Relaxed surfaces of HfTi2N3 (I4/mmm)

Miller indices refer to the conventional cell with roughly a = 3.1 Å, c = 13.1 Å. A slab's termination, or an adsorbate's site, needn't be the most stable one. Unless it was free, the lattice is the bulk crystal's, which may come from another functional.

A (001) slab (2 Hf, 6 N and 4 Ti atoms), relaxed in r2SCAN with the first 4 atoms held:
12
Lattice="3.0768 0 0 0 3.0768 0 0 0 25.9096" pbc="T T F"
Ti 0 0 11.758
N 1.538 1.538 11.858
N 0 0 14.052
Hf 1.538 1.538 14.052
N 1.538 1.538 7.414
Hf 0 0 7.625
N 0 0 9.685
Ti 1.538 1.538 9.805
Ti 0 0 16.301
N 1.538 1.538 16.264
Ti 1.538 1.538 18.242
N 0 0 18.4

A (110) slab (5 Hf, 15 N and 10 Ti atoms), relaxed in r2SCAN:
30
Lattice="4.3512 0 0 -2.1756 6.5517 0 0 0 23.7024" pbc="T T F"
N 2.176 0 7.419
Hf 0 0 7.517
N 0 2.212 7.486
N 2.176 4.34 7.486
Ti 2.176 2.286 7.691
Ti 0 4.265 7.691
N 0 0 9.62
Hf 2.176 0 9.674
N 2.176 2.189 9.722
Ti 0 2.286 9.678
Ti 2.176 4.266 9.678
N 0 4.363 9.722
Hf 0 0 11.851
N 2.176 0 11.851
N 0 2.188 11.851
Ti 2.176 2.294 11.851
Ti 0 4.257 11.851
N 2.176 4.364 11.851
Hf 2.176 0 14.029
N 2.176 2.189 13.98
Ti 0 2.286 14.024
Ti 2.176 4.266 14.024
N 0 4.363 13.98
N 0 0 14.082
Ti 2.176 2.286 16.011
Ti 0 4.265 16.011
Hf 0 0 16.185
N 0 2.212 16.216
N 2.176 4.34 16.216
N 2.176 0 16.283

A (001) slab (2 Hf, 6 N and 4 Ti atoms), relaxed in r2SCAN with the first 6 atoms held:
12
Lattice="3.0768 0 0 0 3.0768 0 0 0 25.9096" pbc="T T F"
N 1.538 1.538 6.164
Hf 0 0 6.375
N 0 0 8.435
Ti 1.538 1.538 8.555
Ti 0 0 10.508
N 1.538 1.538 10.608
N 0 0 12.769
Hf 1.538 1.538 12.808
Ti 0 0 15.037
N 1.538 1.538 15.011
Ti 1.538 1.538 16.982
N 0 0 17.14

A (001) slab with H added as an adsorbate (1 H, 8 Hf, 24 N and 16 Ti atoms), relaxed in r2SCAN with the first 24 atoms held:
49
Lattice="6.1535 0 0 0 6.1535 0 0 0 25.9096" pbc="T T F"
N 0 0 6.26
N 3.077 0 6.26
N 0 3.077 6.26
N 3.077 3.077 6.26
Ti 1.538 1.538 6.418
Ti 4.615 1.538 6.418
Ti 1.538 4.615 6.418
Ti 4.615 4.615 6.418
Ti 0 0 8.358
Ti 3.077 0 8.358
N 1.538 1.538 8.396
N 4.615 1.538 8.396
Ti 0 3.077 8.358
Ti 3.077 3.077 8.358
N 1.538 4.615 8.396
N 4.615 4.615 8.396
N 0 0 10.608
N 3.077 0 10.608
Hf 1.538 1.538 10.608
Hf 4.615 1.538 10.608
N 0 3.077 10.608
N 3.077 3.077 10.608
Hf 1.538 4.615 10.608
Hf 4.615 4.615 10.608
N 1.539 1.539 12.792
N 4.615 1.539 12.792
N 1.539 4.615 12.792
N 4.615 4.615 12.792
Ti 0 0 12.883
Ti 3.077 0 12.904
Ti 0 3.077 12.904
Ti 3.077 3.077 12.892
Ti 1.48 1.48 14.861
Ti 4.674 1.48 14.861
N 3.077 3.077 14.945
Ti 1.48 4.674 14.861
Ti 4.674 4.674 14.861
N 0 0 14.988
N 3.077 0 14.968
N 0 3.077 14.968
Hf 3.077 0 17.029
Hf 0 3.077 17.029
Hf 3.077 3.077 16.98
N 1.546 1.546 17.172
N 4.607 1.546 17.172
N 1.546 4.607 17.172
N 4.607 4.607 17.172
Hf 0 0 17.317
H 0 0 19.215

A (001) slab with H added as an adsorbate (1 H, 8 Hf, 24 N and 16 Ti atoms), relaxed in r2SCAN with the first 24 atoms held:
49
Lattice="6.1535 0 0 0 6.1535 0 0 0 25.9096" pbc="T T F"
N 0 0 6.26
N 3.077 0 6.26
N 0 3.077 6.26
N 3.077 3.077 6.26
Ti 1.538 1.538 6.418
Ti 4.615 1.538 6.418
Ti 1.538 4.615 6.418
Ti 4.615 4.615 6.418
Ti 0 0 8.358
Ti 3.077 0 8.358
N 1.538 1.538 8.396
N 4.615 1.538 8.396
Ti 0 3.077 8.358
Ti 3.077 3.077 8.358
N 1.538 4.615 8.396
N 4.615 4.615 8.396
N 0 0 10.608
N 3.077 0 10.608
Hf 1.538 1.538 10.608
Hf 4.615 1.538 10.608
N 0 3.077 10.608
N 3.077 3.077 10.608
Hf 1.538 4.615 10.608
Hf 4.615 4.615 10.608
N 1.537 1.538 12.792
N 4.617 1.538 12.792
N 1.54 4.615 12.788
N 4.614 4.615 12.788
Ti 0 0.001 12.907
Ti 3.077 0.013 12.887
Ti 0 3.076 12.907
Ti 3.077 3.064 12.887
N 3.077 0.013 14.936
Ti 1.463 1.538 14.857
Ti 4.69 1.538 14.857
N 3.077 3.064 14.936
Ti 1.481 4.615 14.86
Ti 4.673 4.615 14.86
N 0 0.01 15.031
N 0 3.067 15.031
Hf 3.077 0.01 16.978
Hf 3.077 3.067 16.978
N 1.602 4.615 17.023
N 4.552 4.615 17.023
Hf 0 3.125 17.195
Hf 0 6.106 17.195
N 1.532 1.538 17.264
N 4.621 1.538 17.264
H 0 4.615 18.804
